Relaxed point defects in Ag2HgGeSe3S (Cm)

Each is one defect in a periodic cell, named by the atoms that it adds and removes. Nearby atoms may have rearranged, and its site needn't be the most stable one. Unless it was free, the lattice is the bulk crystal's, which may come from another functional.

Co in place of one Ag atom (Ag11CoGe6Hg6S6Se18, charge +2, atomic moments summing to 2 μB), relaxed in r2SCAN+rVV10:
48
Lattice="4.0566 -8.2176 -5.9026 4.1651 -8.2176 5.9157 -8.2217 -8.2176 -0.0131" pbc="T T T"
S 3.963 -8.013 -4.5
S -0.117 -12.371 -4.315
Ge 2.12 -8.117 -3.155
Hg -1.741 -16.427 -3.061
Ge -1.981 -12.385 -3.105
Hg 2.325 -12.293 -2.999
Hg -1.812 -8.231 -2.999
Se -2.161 -10.509 -1.657
Se 1.975 -10.006 -1.695
Se -2.204 -18.626 -1.633
Se 1.948 -14.542 -1.612
Se -2.177 -14.242 -1.628
Se -6.269 -10.132 -1.597
Se 1.938 -6.317 -1.621
Se -2.162 -6.004 -1.605
Se 1.911 -18.252 -1.535
Se 6.24 -14.199 -1.44
Co -0.026 -22.664 -0.021
Ag 3.937 -18.747 -0.011
Ag -0.255 -18.264 0.048
Ag -0.172 -14.6 0.008
Ag -4.282 -14.204 0.01
Ag 3.97 -14.22 -0.034
Ag -4.242 -10.537 -0.016
Ag 3.886 -10.468 -0.002
Ag -0.141 -10.1 -0.029
Ag -0.176 -6.378 0.01
Ag -4.274 -6.007 -0.01
Ag -0.095 -1.884 0.101
Se 0.301 -20.607 1.221
Se -3.711 -8.267 1.25
Se -3.838 -16.452 1.329
Se 4.407 -16.464 1.27
Se 0.292 -12.342 1.34
Se 0.407 -4.166 1.36
S -4.139 -12.354 1.63
S 3.999 -12.344 1.57
S -0.036 -8.243 1.619
S -0.134 -16.418 1.675
Hg -1.827 -20.535 2.846
Ge -1.902 -8.21 2.846
Ge -2.007 -16.456 2.879
Ge -5.975 -12.324 2.893
Ge 2.171 -12.335 2.857
Hg -1.773 -12.239 2.956
Hg 2.3 -8.264 2.973
Se -2.174 -14.559 4.389
Se 2.052 -10.507 4.376

Co in place of one Ag atom (Ag11CoGe6Hg6S6Se18, charge +4, atomic moments summing to 2 μB), relaxed in r2SCAN+rVV10:
48
Lattice="4.0566 -8.2176 -5.9026 4.1651 -8.2176 5.9157 -8.2217 -8.2176 -0.0131" pbc="T T T"
S 3.97 -8.02 -4.514
S -0.109 -12.372 -4.325
Ge 2.127 -8.116 -3.185
Hg -1.748 -16.438 -3.051
Ge -1.994 -12.379 -3.139
Hg -5.994 -12.333 -3.042
Hg 2.337 -12.308 -2.99
Hg -1.834 -8.231 -2.987
Se 1.982 -10.001 -1.703
Se -2.216 -18.631 -1.627
Se 1.934 -14.558 -1.615
Se -2.17 -14.231 -1.637
Se -2.125 -10.52 -1.643
Se -6.25 -10.127 -1.591
Se 1.959 -6.341 -1.604
Se -2.141 -5.99 -1.599
Se 1.925 -18.247 -1.526
Se 6.221 -14.184 -1.428
Co -0.028 -22.66 -0.033
Ag 3.932 -18.725 0.018
Ag -0.264 -18.254 0.027
Ag -0.19 -14.615 -0.004
Ag -4.252 -14.18 0.002
Ag 3.928 -14.187 -0.025
Ag -4.216 -10.562 -0.036
Ag 3.862 -10.457 0.011
Ag -0.113 -10.104 -0.016
Ag -0.164 -6.392 0.004
Ag -4.255 -6.027 0.003
Ag -0.093 -1.891 0.071
Se 0.278 -20.598 1.223
Se -3.731 -8.285 1.243
Se -3.866 -16.438 1.327
Se 4.377 -16.438 1.266
Se 0.264 -12.351 1.338
Se 0.397 -4.171 1.35
S -4.127 -12.354 1.638
S 4.014 -12.329 1.575
S -0.016 -8.247 1.62
S -0.126 -16.415 1.672
Ge 2.163 -12.329 2.839
Ge -1.9 -8.219 2.823
Ge -2.01 -16.449 2.866
Ge -5.984 -12.331 2.882
Hg -1.778 -12.252 2.987
Hg 2.307 -8.245 3.017
Se -2.154 -14.566 4.397
Se 2.047 -10.509 4.382

Co in place of one Ag atom (Ag11CoGe6Hg6S6Se18, atomic moments summing to 1.9 μB), loosely relaxed in r2SCAN+rVV10:
48
Lattice="4.0566 -8.2176 -5.9026 4.1651 -8.2176 5.9157 -8.2217 -8.2176 -0.0131" pbc="T T T"
S -4.196 -16.265 -4.441
S -0.121 -12.362 -4.329
Hg -1.763 -16.434 -3.064
Ge -2.001 -12.4 -3.135
Ge 2.168 -8.144 -3.1
Hg 2.273 -12.288 -3.036
Hg -1.786 -8.214 -3.027
Se -2.162 -10.503 -1.691
Se -2.194 -18.633 -1.624
Se 1.907 -18.276 -1.56
Se 1.949 -14.537 -1.614
Se -2.154 -14.233 -1.619
Se -6.26 -10.151 -1.614
Se 1.955 -10.029 -1.65
Se 1.937 -6.293 -1.627
Se -2.184 -5.993 -1.612
Se 6.261 -14.169 -1.427
Ag 3.985 -14.206 -0.056
Co -0.13 -22.779 0.033
Ag 3.929 -18.714 -0.018
Ag -0.162 -14.592 0.026
Ag -4.289 -14.181 -0.013
Ag -4.236 -10.537 -0.039
Ag 3.896 -10.465 -0.007
Ag -0.184 -10.098 -0.009
Ag -0.19 -6.345 0.003
Ag -4.311 -6.016 -0.03
Ag -0.119 -1.835 0.049
Ag -0.243 -18.286 0.058
Se 0.306 -20.672 1.157
Se -3.794 -16.439 1.333
Se 4.483 -16.445 1.291
Se -3.703 -8.26 1.278
Se 0.369 -4.121 1.339
Se 0.289 -12.33 1.373
S -4.155 -12.335 1.637
S 4.006 -12.341 1.586
S -0.04 -8.217 1.616
S -0.105 -16.423 1.679
Hg -1.756 -20.53 2.792
Ge -1.979 -16.449 2.899
Ge -6.004 -12.325 2.879
Ge 2.181 -12.325 2.859
Ge -1.897 -8.213 2.857
Hg -1.788 -12.37 3.003
Hg 2.334 -8.189 2.967
Se 2.033 -10.469 4.344
Se -2.238 -14.608 4.447

Co in place of one Ag atom (Ag11CoGe6Hg6S6Se18, charge -2), relaxed in r2SCAN+rVV10:
48
Lattice="4.0566 -8.2176 -5.9026 4.1651 -8.2176 5.9157 -8.2217 -8.2176 -0.0131" pbc="T T T"
S -4.222 -16.206 -4.633
S -0.147 -12.346 -4.301
Hg -2.005 -16.438 -3.177
Hg -5.849 -12.319 -3.088
Ge -2.06 -12.334 -3.108
Ge 2.227 -8.198 -3.099
Hg 2.237 -12.267 -3.048
Hg -1.793 -8.233 -3.003
Se -2.128 -18.649 -1.617
Se 1.914 -18.311 -1.579
Se 1.996 -14.535 -1.592
Se -2.159 -14.223 -1.624
Se -2.139 -10.45 -1.581
Se -6.238 -10.147 -1.579
Se 1.921 -10.073 -1.576
Se 1.918 -6.325 -1.621
Se -2.189 -5.979 -1.602
Se 6.367 -14.294 -1.269
Ag 3.961 -10.498 -0.054
Co -0.014 -22.766 -0.029
Ag 3.912 -18.673 0.033
Ag -0.156 -14.679 -0.047
Ag -4.3 -14.216 -0.016
Ag 4.03 -14.167 -0.03
Ag -4.241 -10.572 0.032
Ag -0.193 -6.281 0.036
Ag -4.322 -6.017 0.008
Ag -0.183 -1.855 -0.043
Ag -0.19 -18.395 0.123
Ag -0.174 -10.121 0.101
Se 0.277 -20.823 1.092
Se -3.767 -16.483 1.34
Se 4.469 -16.425 1.339
Se 0.335 -12.402 1.329
Se -3.761 -8.263 1.319
Se 0.345 -4.065 1.364
S 4.041 -12.324 1.628
S -0.07 -8.184 1.635
S -0.048 -16.464 1.656
S -4.165 -12.4 1.68
Ge -1.931 -16.432 2.915
Ge 2.183 -12.322 2.852
Ge -1.936 -8.215 2.873
Hg 2.343 -8.124 2.931
Ge -6.024 -12.428 2.96
Hg -1.768 -12.413 2.974
Se 1.96 -10.45 4.289
Se -2.28 -14.573 4.488

Co in place of one Ag atom (Ag11CoGe6Hg6S6Se18, charge -1, atomic moments summing to 1.2 μB), loosely relaxed in r2SCAN+rVV10:
48
Lattice="4.0566 -8.2176 -5.9026 4.1651 -8.2176 5.9157 -8.2217 -8.2176 -0.0131" pbc="T T T"
S -4.191 -16.245 -4.539
S -0.151 -12.368 -4.328
Hg -1.877 -16.436 -3.159
Ge -2.024 -12.395 -3.123
Hg -5.904 -12.328 -3.103
Hg -1.817 -8.229 -3.063
Ge 2.195 -8.206 -3.067
Hg 2.239 -12.294 -3.011
Se -2.186 -10.504 -1.683
Se -2.212 -18.608 -1.644
Se 1.915 -18.292 -1.559
Se 1.961 -14.562 -1.588
Se -2.154 -14.257 -1.632
Se -6.278 -10.153 -1.603
Se 1.886 -10.114 -1.563
Se 1.926 -6.29 -1.617
Se -2.171 -6.003 -1.617
Se 6.327 -14.201 -1.327
Co 0.081 -22.77 -0.034
Ag 3.938 -18.69 0.007
Ag -0.246 -18.309 0.041
Ag -0.157 -14.605 0.01
Ag -4.292 -14.167 -0.039
Ag 4 -14.207 -0.035
Ag -4.247 -10.58 -0.033
Ag 3.899 -10.47 -0.006
Ag -0.23 -10.086 0.025
Ag -0.173 -6.366 0.004
Ag -4.272 -6.037 0.001
Ag -0.136 -1.892 0.074
Se 0.307 -20.67 1.151
Se -3.835 -16.438 1.344
Se 4.465 -16.442 1.322
Se 0.354 -12.337 1.324
Se -3.721 -8.294 1.286
Se 0.348 -4.155 1.378
S 4.026 -12.342 1.603
S -0.071 -8.22 1.644
S -0.139 -16.442 1.658
S -4.16 -12.363 1.659
Ge -2.002 -16.457 2.888
Ge -6.009 -12.368 2.924
Hg -1.753 -12.318 2.927
Ge 2.191 -12.328 2.859
Ge -1.93 -8.221 2.878
Hg 2.304 -8.159 2.999
Se 2.019 -10.476 4.34
Se -2.155 -14.545 4.364

Co in place of one Ag atom (Ag11CoGe6Hg6S6Se18, charge +1, atomic moments summing to 2.7 μB), relaxed in r2SCAN+rVV10:
48
Lattice="4.0566 -8.2176 -5.9026 4.1651 -8.2176 5.9157 -8.2217 -8.2176 -0.0131" pbc="T T T"
S 3.962 -8.011 -4.489
S -0.12 -12.368 -4.317
Hg -1.735 -16.423 -3.077
Ge -1.968 -12.389 -3.093
Ge 2.115 -8.118 -3.143
Hg 2.303 -12.294 -3.018
Hg -1.808 -8.225 -3.017
Se -2.164 -10.507 -1.661
Se 1.978 -10.009 -1.692
Se -2.21 -18.621 -1.635
Se 1.944 -14.537 -1.613
Se -2.179 -14.246 -1.628
Se -6.272 -10.137 -1.601
Se 1.94 -6.31 -1.621
Se -2.163 -6.007 -1.601
Se 1.904 -18.253 -1.53
Se 6.245 -14.196 -1.433
Co -0.023 -22.66 -0.011
Ag 3.942 -18.755 -0.042
Ag -0.268 -18.256 0.043
Ag -0.175 -14.598 0.007
Ag -4.29 -14.195 0.004
Ag 3.967 -14.237 -0.048
Ag -4.246 -10.539 -0.031
Ag 3.885 -10.466 -0.005
Ag -0.143 -10.095 -0.037
Ag -0.172 -6.384 0.004
Ag -4.278 -6.01 -0.017
Ag -0.091 -1.884 0.108
Se 0.311 -20.603 1.233
Se 4.426 -16.476 1.28
Se -3.821 -16.446 1.34
Se -3.691 -8.272 1.259
Se 0.3 -12.339 1.356
Se 0.415 -4.167 1.372
S 3.988 -12.351 1.568
S -4.142 -12.348 1.639
S -0.04 -8.241 1.63
S -0.134 -16.42 1.683
Hg -1.848 -20.535 2.821
Ge -2.006 -16.46 2.888
Ge -5.97 -12.322 2.903
Ge 2.175 -12.339 2.867
Hg -1.783 -12.243 2.95
Ge -1.904 -8.21 2.859
Hg 2.299 -8.259 2.957
Se -2.176 -14.563 4.393
Se 2.061 -10.503 4.376
